Relaxed structures: P4/nmm SnO(001) on I4/mcm Ba3SiO5(001)

4 cells of SnO(001) on 1 of Ba3SiO5(001), with [010] along [100]; the film is strained by −4.5% and −4.5% in the plane and +4.2% along its normal. The learned potential PET-MAD placed the film on the substrate, for up to three pairs of terminations. DFT then relaxed up to 6 Å on each side of the interface, with the rest of the substrate held and the rest of the film rigid, and the same atoms of each slab alone.

The interface (24 Ba, 80 O, 8 Si and 40 Sn atoms), relaxed in r2SCAN+rVV10:
152
Lattice="7.2517 0 0 0 7.2517 0 0 0 61.44" pbc="T T F"
Ba 6.087 1.927 6.742
Ba 1.157 5.317 6.738
O 7.238 7.24 6.678
O 6.267 4.454 8.338
O 4.512 1.065 8.446
O 0.989 2.771 8.354
O 2.743 6.19 8.432
Si 0.001 3.621 9.339
Si 3.626 7.249 9.317
Ba 3.626 3.628 9.411
Ba 0.002 0.002 9.462
O 2.65 0.859 10.349
O 6.375 2.658 10.35
O 0.876 4.599 10.337
O 4.601 6.378 10.343
O 0 0 12.151
Ba 4.944 1.318 12.151
Ba 1.318 2.308 12.151
O 3.626 3.626 12.151
Ba 5.934 4.944 12.151
Ba 2.308 5.934 12.151
O 2.697 0.929 13.978
O 6.323 2.697 13.978
O 0.929 4.555 13.978
O 4.555 6.323 13.978
Ba 0 0 14.962
Si 3.626 0 14.962
Si 0 3.626 14.962
Ba 3.626 3.626 14.962
O 4.555 0.929 15.945
O 0.929 2.697 15.945
O 6.323 4.555 15.945
O 2.697 6.323 15.945
O 0 0 17.772
Ba 2.308 1.318 17.772
Ba 5.934 2.308 17.772
O 3.626 3.626 17.772
Ba 1.318 4.944 17.772
Ba 4.944 5.934 17.772
O 4.555 0.929 19.599
O 0.929 2.697 19.599
O 6.323 4.555 19.599
O 2.697 6.323 19.599
Ba 0 0 20.582
Si 3.626 0 20.582
Si 0 3.626 20.582
Ba 3.626 3.626 20.582
O 2.697 0.929 21.566
O 6.323 2.697 21.566
O 0.929 4.555 21.566
O 4.555 6.323 21.566
Ba 4.942 1.309 23.403
Ba 1.304 2.321 23.417
Ba 5.972 4.938 23.4
Ba 2.319 5.954 23.388
O 7.245 0.007 23.461
O 3.639 3.625 23.459
O 2.648 0.843 25.187
O 6.356 2.747 25.158
O 0.971 4.567 25.197
O 4.569 6.339 25.196
Ba 3.669 3.666 26.032
Ba 7.244 0.012 26.115
Si 3.643 0.007 26.203
Si 0.029 3.645 26.209
O 4.534 1.052 27.091
O 0.993 2.638 27.063
O 6.303 4.633 27.065
O 2.816 6.336 27.27
Ba 2.495 1.625 28.77
Ba 4.871 5.524 28.92
O 3.746 3.635 29.842
Sn 2.922 3.09 31.694
Sn 6.688 3.074 31.966
Sn 6.502 6.68 31.975
Sn 2.901 6.874 32.023
O 2.87 4.885 32.847
O 4.704 3.022 32.892
O 6.533 1.23 33.04
O 1.059 6.696 33.028
O 6.507 4.904 33.195
O 4.719 6.697 33.194
O 2.875 1.128 33.522
O 0.957 3.061 33.5
Sn 4.621 4.793 34.227
Sn 4.755 1.308 34.367
Sn 1.115 4.922 34.36
Sn 1.026 1.224 34.48
Sn 2.877 3.057 37.047
Sn 6.503 3.057 37.047
Sn 2.877 6.683 37.047
Sn 6.503 6.683 37.047
O 2.877 1.244 38.254
O 6.503 1.244 38.254
O 1.064 3.058 38.254
O 4.69 3.058 38.254
O 2.877 4.87 38.254
O 6.503 4.87 38.254
O 1.064 6.684 38.254
O 4.69 6.684 38.254
Sn 1.065 1.244 39.463
Sn 4.69 1.244 39.463
Sn 1.065 4.87 39.463
Sn 4.69 4.87 39.463
Sn 2.877 3.057 42.017
Sn 6.503 3.057 42.017
Sn 2.877 6.683 42.017
Sn 6.503 6.683 42.017
O 2.877 1.244 43.225
O 6.503 1.244 43.225
O 1.064 3.058 43.225
O 4.69 3.058 43.225
O 2.877 4.87 43.225
O 6.503 4.87 43.225
O 1.064 6.684 43.225
O 4.69 6.684 43.225
Sn 1.065 1.244 44.434
Sn 4.69 1.244 44.434
Sn 1.065 4.87 44.434
Sn 4.69 4.87 44.434
Sn 2.877 3.057 46.988
Sn 6.503 3.057 46.988
Sn 2.877 6.683 46.988
Sn 6.503 6.683 46.988
O 2.877 1.244 48.195
O 6.503 1.244 48.195
O 1.064 3.058 48.195
O 4.69 3.058 48.195
O 2.877 4.87 48.195
O 6.503 4.87 48.195
O 1.064 6.684 48.195
O 4.69 6.684 48.195
Sn 1.065 1.244 49.404
Sn 4.69 1.244 49.404
Sn 1.065 4.87 49.404
Sn 4.69 4.87 49.404
Sn 2.871 3.063 52.194
Sn 6.497 3.063 52.194
Sn 2.871 6.689 52.194
Sn 6.497 6.689 52.194
O 2.869 1.25 53.401
O 6.495 1.25 53.401
O 1.056 3.063 53.399
O 4.682 3.063 53.399
O 2.869 4.876 53.401
O 6.495 4.876 53.401
O 1.056 6.689 53.399
O 4.682 6.689 53.399
Sn 1.056 1.249 54.622
Sn 4.682 1.249 54.622
Sn 1.056 4.875 54.622
Sn 4.682 4.875 54.622

The strained slab of P4/nmm SnO(001) alone (40 O and 40 Sn atoms), relaxed in r2SCAN+rVV10:
80
Lattice="7.2517 0 0 0 7.2517 0 0 0 35.84" pbc="T T F"
Sn 2.921 3.089 6.577
Sn 6.547 3.089 6.577
Sn 2.921 6.714 6.577
Sn 6.547 6.714 6.577
O 2.921 1.276 7.789
O 6.547 1.276 7.789
O 1.108 3.089 7.789
O 4.734 3.089 7.79
O 2.921 4.902 7.79
O 6.547 4.902 7.79
O 1.108 6.714 7.789
O 4.734 6.715 7.79
Sn 1.108 1.275 8.998
Sn 4.734 1.276 8.999
Sn 1.108 4.901 8.998
Sn 4.734 4.902 8.999
Sn 2.926 3.085 11.741
Sn 6.552 3.085 11.741
Sn 2.926 6.71 11.741
Sn 6.552 6.71 11.741
O 2.926 1.272 12.949
O 6.552 1.272 12.949
O 1.113 3.086 12.948
O 4.739 3.086 12.948
O 2.926 4.897 12.949
O 6.552 4.897 12.949
O 1.113 6.712 12.948
O 4.739 6.712 12.948
Sn 1.114 1.272 14.158
Sn 4.74 1.272 14.158
Sn 1.114 4.897 14.158
Sn 4.74 4.897 14.158
Sn 2.926 3.085 16.712
Sn 6.552 3.085 16.712
Sn 2.926 6.71 16.712
Sn 6.552 6.71 16.712
O 2.926 1.272 17.919
O 6.552 1.272 17.919
O 1.113 3.086 17.919
O 4.739 3.086 17.919
O 2.926 4.897 17.919
O 6.552 4.897 17.919
O 1.113 6.712 17.919
O 4.739 6.712 17.919
Sn 1.114 1.272 19.128
Sn 4.74 1.272 19.128
Sn 1.114 4.897 19.128
Sn 4.74 4.897 19.128
Sn 2.926 3.085 21.682
Sn 6.552 3.085 21.682
Sn 2.926 6.71 21.682
Sn 6.552 6.71 21.682
O 2.926 1.272 22.89
O 6.552 1.272 22.89
O 1.113 3.086 22.889
O 4.739 3.086 22.889
O 2.926 4.897 22.89
O 6.552 4.897 22.89
O 1.113 6.712 22.889
O 4.739 6.712 22.889
Sn 1.114 1.272 24.099
Sn 4.74 1.272 24.099
Sn 1.114 4.897 24.099
Sn 4.74 4.897 24.099
Sn 2.92 3.091 26.888
Sn 6.546 3.091 26.888
Sn 2.92 6.716 26.888
Sn 6.546 6.716 26.888
O 2.918 1.278 28.095
O 6.544 1.278 28.095
O 1.106 3.091 28.093
O 4.732 3.091 28.093
O 2.918 4.904 28.095
O 6.544 4.904 28.095
O 1.106 6.717 28.093
O 4.732 6.717 28.093
Sn 1.106 1.277 29.316
Sn 4.732 1.277 29.316
Sn 1.106 4.902 29.316
Sn 4.732 4.902 29.316
